Relaxed structures: amorphous Zn66Si17W11Sn6 oxide

A learned potential made each cell by melting and quenching, and DFT then relaxed it at 0 K.

A cell of the glass, with its volume free (O60Si7Sn2W5Zn27), relaxed in r2SCAN+rVV10:
101
Lattice="10.7687 0 0 0 10.7687 0 0 0 10.7687" pbc="T T T"
O 7.946 5.762 0.063
Zn 8.517 7.65 0.438
O 3.112 7.634 0.511
O 0.429 6.47 0.581
O 9.81 1.103 0.71
W 0.113 2.63 0.708
Sn 7.251 3.89 0.724
W 4.123 6.039 0.778
O 6.929 1.917 0.939
O 5.365 4.586 1.009
Zn 2.874 9.42 1.209
Zn 0.13 10.318 1.333
Zn 5.093 1.467 1.353
O 9.385 9.173 1.456
Zn 5.758 8.825 1.59
O 1.315 1.427 1.748
O 0.35 3.935 1.895
O 4.439 10.247 1.98
Zn 1.316 5.687 2.054
O 5.312 7.032 2.057
O 3.805 2.408 2.453
O 3.196 5.516 2.482
O 1.342 9.23 2.468
O 7.137 9.936 2.638
O 7.638 4.327 2.655
O 8.132 7.379 2.666
Si 8.458 8.927 2.739
Si 2.385 1.805 2.924
Zn 6.782 6.041 2.9
Zn 3.656 4.087 3.628
O 0.904 6.88 3.665
O 2.59 0.475 3.826
Si 1.642 8.315 3.751
O 1.832 2.99 3.895
O 3.284 8.263 3.89
O 8.271 1.578 3.98
Sn 4.235 10.121 4.047
O 5.642 0.88 4.157
O 8.89 9.553 4.208
Zn 8.189 3.52 4.279
W 7.319 0.177 4.391
O 10.021 4.03 4.79
O 6.088 5.877 4.768
O 5.796 9.077 4.837
Zn 4.803 7.315 4.859
O 0.07 1.332 5.101
Zn 0.304 5.794 5.12
O 1.161 9.037 5.202
O 4.552 3.853 5.362
W 0.613 3 5.497
Zn 10.019 8.811 5.539
Zn 1.715 0.219 5.623
O 1.709 4.645 5.764
Si 5.904 4.698 5.88
O 7.13 3.617 6.022
O 3.644 10.14 6.057
O 7.385 0.115 6.187
O 10.086 6.915 6.258
O 2.232 1.921 6.367
O 3.645 6.995 6.541
Zn 4.039 2.426 6.639
Zn 2.586 8.571 6.696
Zn 5.567 10.051 6.699
Zn 3.177 5.112 6.907
O 0.125 3.085 7.264
O 5.559 5.307 7.337
O 9.369 9.061 7.31
O 5.222 1.298 7.845
Zn 6.868 2.57 7.858
Zn 9.258 0.111 8.018
O 7.618 6.956 8.008
Zn 4.899 7.113 8.045
W 9.349 7.25 7.975
O 3.341 3.635 8.117
O 5.798 8.839 8.162
O 0.455 0.32 8.324
Zn 1.747 2.376 8.267
O 1.776 8.666 8.45
O 8.563 1.911 8.5
Zn 9.479 3.566 8.459
O 9.833 5.463 8.523
O 2.96 0.315 8.792
Si 1.584 10.198 9.029
Zn 6.739 5.641 9.193
Si 4.429 0.857 9.254
O 7.785 10.351 9.289
O 6.517 3.725 9.468
Si 6.465 9.467 9.519
O 9.836 7.897 9.602
Zn 4.386 3.84 9.745
O 5.027 6.408 9.857
O 1.118 2.791 10.048
O 5.25 10.459 10.039
Zn 1.291 7.718 10.259
Zn 8.109 1.115 10.427
O 4.241 1.988 10.364
Zn 9.888 5.443 10.564
O 1.428 9.877 10.632
O 9.323 3.503 10.722
O 2.947 4.958 10.718
O 6.762 8.463 10.738

A cell of the glass, with its volume free (O59Si7Sn3W4Zn27), relaxed in r2SCAN+rVV10:
100
Lattice="10.7219 0 0 0 10.7219 0 0 0 10.7219" pbc="T T T"
O 9.471 1.159 0.168
O 2.747 3.376 0.237
Sn 8.333 8.008 0.158
O 7.736 9.926 0.335
O 4.207 6.314 0.631
O 1.126 10.118 0.576
O 3.919 0.259 0.681
O 10.48 3.649 0.679
Zn 6.674 3.075 1.14
Zn 9.196 5.085 1.205
Zn 3.645 2.062 1.372
O 4.803 3.703 1.477
O 9.736 8.55 1.629
W 8.66 0.325 1.685
O 5.328 9.144 1.692
O 7.191 7.4 1.938
Zn 1.105 3.338 2.015
O 1.592 7.613 2.029
Si 4.39 10.412 2.119
O 7.773 1.762 2.238
O 7.575 4.493 2.163
Zn 3.157 6.531 2.276
Zn 1.322 10.623 2.447
O 2.099 1.732 2.641
O 10.1 0.469 2.666
O 2.24 4.805 2.707
O 10.102 6.055 2.684
Si 6.545 8.692 2.681
O 5.225 0.859 2.855
W 0.067 7.748 2.931
O 7.685 9.859 2.898
Zn 6.51 5.786 3.118
O 3.21 9.965 3.172
O 10.352 3.252 3.458
Zn 8.464 3.391 3.518
O 4.593 5.958 3.54
O 0.503 9.315 3.828
Zn 3.138 1.085 4.25
Sn 3.49 4.354 4.212
Zn 0.332 4.987 4.248
O 5.927 8.537 4.18
Zn 6.097 1.515 4.455
O 0.949 6.845 4.617
O 8.978 7.78 4.647
Zn 0.593 2.274 4.711
O 4.28 2.608 4.709
O 7.175 3.114 4.932
Zn 4.187 9.315 4.875
Zn 7.688 9.209 5.133
O 1.744 3.933 5.221
O 6.91 6.118 5.151
O 9.344 5.128 5.268
O 7.555 0.462 5.44
Si 8.472 6.484 5.529
O 3.252 7.802 5.489
O 1.581 0.913 5.573
Zn 0.542 10.032 5.608
Zn 5.049 6.748 5.696
O 4.544 0.229 5.784
Si 1.752 7.35 5.957
O 4.294 4.926 6.063
Zn 5.923 3.916 6.203
O 9.744 2.012 6.29
Zn 8.679 3.643 6.26
Si 8.664 0.787 6.607
Zn 3.724 1.753 6.728
O 0.889 8.503 6.713
O 9.592 10.183 6.687
O 6.852 9.007 6.916
Zn 2.559 4.442 6.998
O 1.908 6.229 7.113
O 8.694 6.834 7.127
Zn 5.996 0.186 7.169
Zn 0.74 1.593 7.447
O 5.488 2.252 7.432
Zn 9.735 8.384 7.471
O 7.442 4.259 7.634
O 2.389 2.654 7.71
O 4.977 7.302 7.701
O 7.863 1.136 7.982
Si 6.065 8.409 8.207
Zn 3.241 6.896 8.448
O 1.231 0.014 8.524
Zn 7.937 5.843 8.712
O 5.391 9.777 8.81
Sn 6.821 2.73 8.858
O 10.69 2.665 8.998
O 3.066 5.047 9.204
O 7.035 7.668 9.311
Zn 1.723 3.347 9.406
O 2.269 8.196 9.5
O 10.033 8.707 9.461
O 5.727 4.446 9.721
W 1.008 9.428 9.688
O 8.297 3.375 10.106
Si 9.748 2.675 10.318
O 8.906 6.197 10.394
Zn 5.725 10.655 10.438
O 6.132 1.796 10.464
W 4.212 4.682 10.663

A cell of the glass, with its volume free (O60Si7Sn2W5Zn27), relaxed in r2SCAN+rVV10:
101
Lattice="10.7318 0 0 0 10.7318 0 0 0 10.7318" pbc="T T T"
O 4.564 6.768 0.33
O 9.695 9.036 0.292
Zn 6.84 2.518 0.448
O 9.627 4.498 0.419
Si 9.941 2.892 0.455
W 2.916 5.709 0.543
Zn 2.274 2.668 0.688
Zn 4.632 8.708 0.75
O 2.067 7.741 0.853
O 8.643 2.212 1.117
Si 8.929 5.817 1.077
O 7.628 10.321 1.152
O 3.841 1.656 1.262
O 0.526 2.506 1.369
O 1.481 5.229 1.484
Zn 5.837 5.02 1.608
O 10 6.729 1.903
O 3.941 5.118 2.088
O 7.702 5.511 2.122
Zn 10.055 8.743 2.179
O 6.341 3.196 2.255
Si 2.215 8.353 2.371
O 3.71 9.02 2.459
O 1.068 9.502 2.589
Zn 4.943 2.073 2.791
Zn 8.141 3.095 2.938
Zn 7.714 10.586 3.079
Zn 0.327 5.698 3.194
Zn 7.804 7.06 3.319
O 5.835 7.302 3.335
Zn 0.444 2.587 3.384
O 2.025 7.135 3.404
O 8.573 8.856 3.357
O 5.942 0.539 3.498
O 9.798 4.012 3.577
Zn 2.949 4.777 3.744
O 2.429 2.775 3.8
Zn 4.538 10.075 3.806
O 8.397 1.449 4.082
Zn 1.341 10.306 4.413
O 0.111 1.057 4.536
O 9.162 6.502 4.698
O 3.109 0.376 4.796
O 1.328 5.147 4.848
O 4.74 2.498 4.934
Zn 6.616 1.76 5.016
O 4.398 5.431 4.977
W 5.199 7.103 5.005
Si 3.171 2.003 5.073
O 7.151 3.907 5.124
Zn 9.545 8.34 5.073
O 5.532 9.176 5.329
Sn 8.951 4.658 5.399
Zn 1.78 7.075 5.373
O 0.654 8.818 5.416
W 9.4 0.929 5.807
O 3.612 7.879 5.751
O 8.874 9.976 5.773
Zn 5.448 4.103 6.014
O 6.555 6.762 6.022
O 9.965 3.074 6.225
Zn 1.1 3.8 6.228
O 2.582 2.529 6.488
O 7.79 1.502 6.609
W 4.503 9.461 6.915
O 10.52 0.75 7.228
O 1.251 7.057 7.244
Zn 0.894 9.033 7.297
O 2.77 9.882 7.315
O 5.322 0.247 7.386
O 9.234 5.211 7.382
O 5.01 3.912 7.913
Zn 9.375 3.317 8.135
O 1.438 4.47 8.057
O 4.993 8.28 8.097
Zn 6.783 1.264 8.316
Zn 3.121 3.308 8.365
Si 1.278 6.031 8.475
O 6.749 5.802 8.554
O 8.438 8.488 8.642
O 7.475 3.176 8.683
Sn 8.7 6.566 8.697
Si 6.275 4.258 8.926
Zn 10.216 0.494 9.109
O 0.723 9.698 9.134
Zn 2.436 10.521 9.138
O 8.234 0.248 9.33
O 10.673 6.5 9.361
O 3.048 1.639 9.531
O 2.478 6.421 9.503
Zn 5.649 7.079 9.489
O 10.242 2.4 9.65
O 5.758 1.337 10.09
Zn 0.585 8.123 10.344
O 3.073 4.125 10.385
O 6.345 8.685 10.416
W 8.009 9.481 10.351
O 3.87 10.165 10.444
Si 4.247 1.016 10.535
O 5.952 4.221 10.498
O 8.231 6.659 10.629

A cell of the glass, with its volume free (O59Si7Sn3W4Zn27), relaxed in r2SCAN+rVV10:
100
Lattice="10.8285 0 0 0 10.8285 0 0 0 10.8285" pbc="T T T"
Zn 6.041 1.866 0.015
O 10.491 7.099 0.093
O 4.267 2.819 0.233
Zn 8.589 4.29 0.348
O 5.203 6.301 0.299
O 7.808 0.956 0.422
Zn 7.033 9.95 0.394
O 2.608 6.025 0.571
O 8.174 8.464 0.623
O 8.268 6.006 1.133
Si 9.219 7.348 1.125
O 10.663 0.157 1.24
O 1.616 8.727 1.156
Sn 3.526 1.071 1.38
O 0.425 5.043 1.685
O 9.106 3.199 1.845
Sn 9.156 1.241 1.934
Zn 3.966 5.97 2.002
O 6.461 10.18 2.222
O 3.561 10.17 2.405
O 5.183 1.712 2.538
O 9.759 7.643 2.603
O 2.364 2.069 2.708
O 5.711 5.21 2.783
W 2.305 8.72 2.767
Zn 1.423 3.788 2.882
O 4.028 7.744 2.961
Si 6.215 0.616 3.216
Zn 5.386 8.979 3.227
O 3.133 4.67 3.336
O 7.679 1.32 3.433
Zn 10.827 6.257 3.462
O 1.747 7.099 3.468
Zn 9.131 3.833 3.636
O 10.255 1.231 3.743
Zn 4.138 3.078 3.739
O 1.404 9.801 3.885
Zn 1.389 0.891 3.999
O 6.836 7.676 3.953
O 0.108 4.417 4.226
Zn 8.792 8.178 4.194
W 6.308 5.957 4.256
O 5.529 10.719 4.522
O 8.664 9.981 4.623
O 7.731 4.971 4.66
Zn 2.623 5.8 4.833
O 10.106 7.164 5.119
W 9.103 0.761 5.265
O 8.933 2.782 5.335
O 5.141 2.795 5.36
O 2.405 1.726 5.468
O 4.985 5.855 5.468
Zn 7.029 2.907 5.814
Zn 4.307 1.213 6.135
Zn 10.313 3.972 6.078
O 7.527 0.927 6.23
Zn 6.38 10.123 6.177
O 1.681 6.74 6.274
O 2.758 4.26 6.371
O 10.313 0.349 6.496
Si 0.055 6.919 6.498
Si 2.183 2.744 6.729
Zn 4.712 4.41 6.937
O 7.039 8.562 6.922
O 0.662 2.903 7.226
O 10.307 5.528 7.177
O 4.669 10.505 7.193
O 6.511 3.943 7.427
O 10.523 7.995 7.655
Zn 2.345 5.694 7.794
O 3.199 2.155 7.869
Zn 10.375 9.856 7.918
O 8.665 2.745 8.344
Si 7.499 8.677 8.448
Si 7.123 3.09 8.65
O 4.058 5.26 8.691
O 8.557 9.911 8.691
O 6.422 1.629 8.911
Zn 10.52 3.187 8.889
Zn 9.657 6.448 8.865
O 7.89 7.198 9.027
Sn 4.522 10.092 9.08
Zn 8.512 0.929 9.264
O 1.357 6.505 9.257
O 3.262 8.63 9.401
O 6.245 9.131 9.497
O 0.568 10.035 9.57
Zn 2.909 2.559 9.677
O 10.366 1.547 9.914
O 10.034 4.781 9.931
Zn 3.857 6.899 9.869
Zn 1.325 8.354 10.017
O 1.533 3.833 10.116
O 6.919 3.873 10.118
Zn 5.007 4.526 10.327
Si 0.507 0.459 10.603
O 4.792 0.2 10.804
O 2.062 1.007 10.77
W 0.961 5.408 10.805
Zn 6.936 6.901 10.752

A cell of the glass, with its volume free (O61Si7Sn2W5Zn28), relaxed in r2SCAN+rVV10:
103
Lattice="10.8266 0 0 0 10.8266 0 0 0 10.8266" pbc="T T T"
O 7.113 5.435 0.128
Zn 0.084 7.331 0.051
O 0.982 9.119 0.138
O 9.128 2.41 0.304
Zn 8.665 4.305 0.418
O 1.755 0.75 0.799
O 1.276 6.015 0.758
O 9.588 10.663 0.796
O 6.315 7.916 1.115
O 2 3.446 1.282
Si 9.121 1.279 1.441
O 4.054 5.155 1.434
O 4.386 1.761 1.454
O 9.618 7.351 1.537
Sn 5.897 6.012 1.585
W 1.738 9.954 1.595
O 3.381 9.326 1.682
Zn 4.821 10.687 1.713
W 2.235 5.171 1.943
O 7.59 1.142 2.043
O 9.538 4.745 2.138
Zn 9.549 9.204 2.056
Zn 2.568 2.003 2.435
O 10.101 1.652 2.695
Zn 4.889 3.137 2.711
Si 9.308 6.259 2.683
O 6.258 4.452 2.784
O 0.603 9.116 2.812
O 7.706 6.385 3.029
Zn 6.715 8.478 2.959
O 2.641 6.69 3.067
O 5.933 10.31 3.224
O 2.013 0.354 3.318
Si 6.818 0.861 3.445
O 1.17 4.624 3.438
Zn 10.218 3.469 3.469
O 5.344 6.938 3.556
O 8.41 9.163 3.618
O 5.888 2.031 3.969
O 10.179 6.593 4.006
Zn 1.088 7.613 3.998
O 3.3 3.047 4.056
Zn 0.283 0.814 4.224
W 6.995 5.041 4.511
O 3.165 8.727 4.63
O 7.933 0.725 4.653
O 8.353 3.846 4.713
W 3.963 7.135 4.773
Zn 2.984 10.661 4.921
Si 8.564 10.051 4.981
O 0.346 2.594 5.091
Sn 1.866 3.935 5.286
O 10.126 10.282 5.266
O 5.58 4.438 5.363
O 2.988 5.739 5.386
Zn 4.677 2.456 5.537
O 7.449 6.405 5.554
Zn 10.211 6.329 5.891
O 0.977 7.727 5.984
O 4.31 0.508 6.055
O 7.535 9.542 6.128
Zn 8.114 2.557 6.176
O 4.941 7.403 6.242
O 1.599 0.354 6.391
O 0.622 4.969 6.613
Zn 0.652 9.514 6.561
Zn 6.096 0.025 6.652
O 3.002 3.143 6.806
O 6.193 1.994 6.931
Zn 7.067 7.828 6.887
Zn 0.168 1.457 7.076
Zn 1.883 6.561 7.244
O 9.175 7.096 7.332
O 9.183 1.692 7.42
Zn 3.071 0.905 7.603
O 7.48 3.994 7.57
O 3.251 5.542 8.044
O 5.753 9.511 8.065
Si 6.326 3.054 8.206
O 10.457 9.4 8.217
Si 3.296 3.822 8.334
Zn 4.987 6.195 8.318
O 4.997 4.017 8.433
Zn 8.188 5.518 8.422
O 6.749 6.843 8.531
Si 10.016 7.868 8.497
Zn 0.387 4.871 8.702
O 2.985 9.972 8.654
O 0.513 6.93 8.847
O 3.52 2.123 9.093
O 0.368 1.397 9.163
Zn 9.347 2.431 9.177
O 1.91 3.918 9.256
W 4.511 9.372 9.332
O 9.505 4.502 9.435
O 6.632 2.301 9.588
O 4.338 7.671 9.76
Zn 10.7 10.51 9.848
O 9.161 7.899 9.871
Zn 1.74 2.258 10.266
Zn 4.988 1.82 10.423
Zn 7.386 7.382 10.359
O 5.087 10.522 10.617

A cell of the glass, with its volume free (O59Si7Sn3W4Zn27), relaxed in r2SCAN+rVV10:
100
Lattice="10.8756 0 0 0 10.8756 0 0 0 10.8756" pbc="T T T"
Zn 6.658 5.21 0.075
O 6.453 9.52 0.403
O 9.809 0.518 0.482
O 4.231 10.806 0.502
W 8.76 1.904 0.572
Zn 0.981 1.231 0.717
Zn 4.055 1.85 0.886
O 2.122 6.213 1.015
O 6.378 6.927 1.032
O 7.497 3.926 1.257
O 2.445 2.613 1.464
W 0.453 6.525 1.56
O 1.522 10.532 1.619
O 0.043 8.329 1.81
W 5.531 10.342 1.845
O 10.266 5.149 2.084
O 8.439 1.969 2.432
O 5.075 1.144 2.514
Si 0.607 9.703 2.586
O 0.309 2.114 2.665
O 4.662 9.017 2.653
O 7.094 10.335 2.773
Zn 5.892 7.075 2.929
Si 1.85 2.611 2.971
W 7.728 3.917 3.087
O 10.114 10.41 3.235
O 7.69 5.69 3.542
O 1.059 6.484 3.492
Zn 8.441 9.32 3.589
O 6.264 3.4 3.807
O 1.73 4.034 3.763
Zn 10.784 4.699 3.94
O 1.481 9.121 3.858
Sn 9.779 1.429 3.97
O 2.596 1.694 4.083
O 4.379 6.735 4.087
Zn 3.326 8.456 4.146
O 9.193 3.492 4.197
O 9.531 7.848 4.222
Zn 4.275 0.824 4.284
Zn 2.844 5.538 4.382
O 6.912 8.051 4.384
Sn 0.515 7.728 5.01
O 8.199 0.991 5.161
O 3.961 10.003 5.241
Sn 8.235 6.782 5.292
Zn 5.617 9.011 5.417
O 5.522 1.517 5.629
O 10.836 1.467 5.624
O 10.064 5.673 5.647
Zn 1.651 2.294 5.771
O 2.192 7.077 5.86
O 3.804 4.724 5.978
Zn 5.142 6.13 6.042
Si 6.921 0.868 6.165
Zn 4.543 2.998 6.422
O 0.045 9.023 6.39
O 7.078 5.714 6.519
O 6.798 10.155 6.466
O 0.994 4.029 6.675
Si 10.387 4.631 6.944
Zn 9.455 1.482 7.032
O 3.043 1.756 7.007
O 4.943 7.853 6.953
O 8.6 7.977 7.104
Zn 3.613 10.763 7.059
O 9.275 3.473 7.178
Zn 2.472 5.15 7.386
Zn 3.019 8.014 7.424
O 7.283 1.703 7.548
Si 9.771 9.091 7.528
Zn 7.414 3.816 7.749
O 9.515 10.651 7.873
O 5.467 3.792 8.011
Zn 6.138 9.11 8.021
O 10.355 5.591 8.245
Zn 7.751 6.607 8.284
O 2.457 9.667 8.324
O 5.007 10.606 8.517
Zn 2.238 2.176 8.709
O 2.379 6.623 8.701
O 2.952 3.923 8.919
O 10.497 8.653 8.949
Zn 0.66 10.32 8.981
Zn 6.065 1.203 9.085
Zn 0.561 7.026 9.06
Si 4.521 3.821 9.34
O 7.774 5.022 9.375
O 6.803 7.871 9.365
O 1.17 1.097 9.704
Zn 3.696 9.846 9.829
Zn 9.613 4.892 9.961
O 4.769 2.391 10.072
O 4.819 5.064 10.339
Zn 3.372 6.398 10.372
O 7.315 1.448 10.547
O 4.391 8.061 10.468
O 9.781 3.132 10.639
O 10.552 6.413 10.764
Si 5.994 8.043 10.76
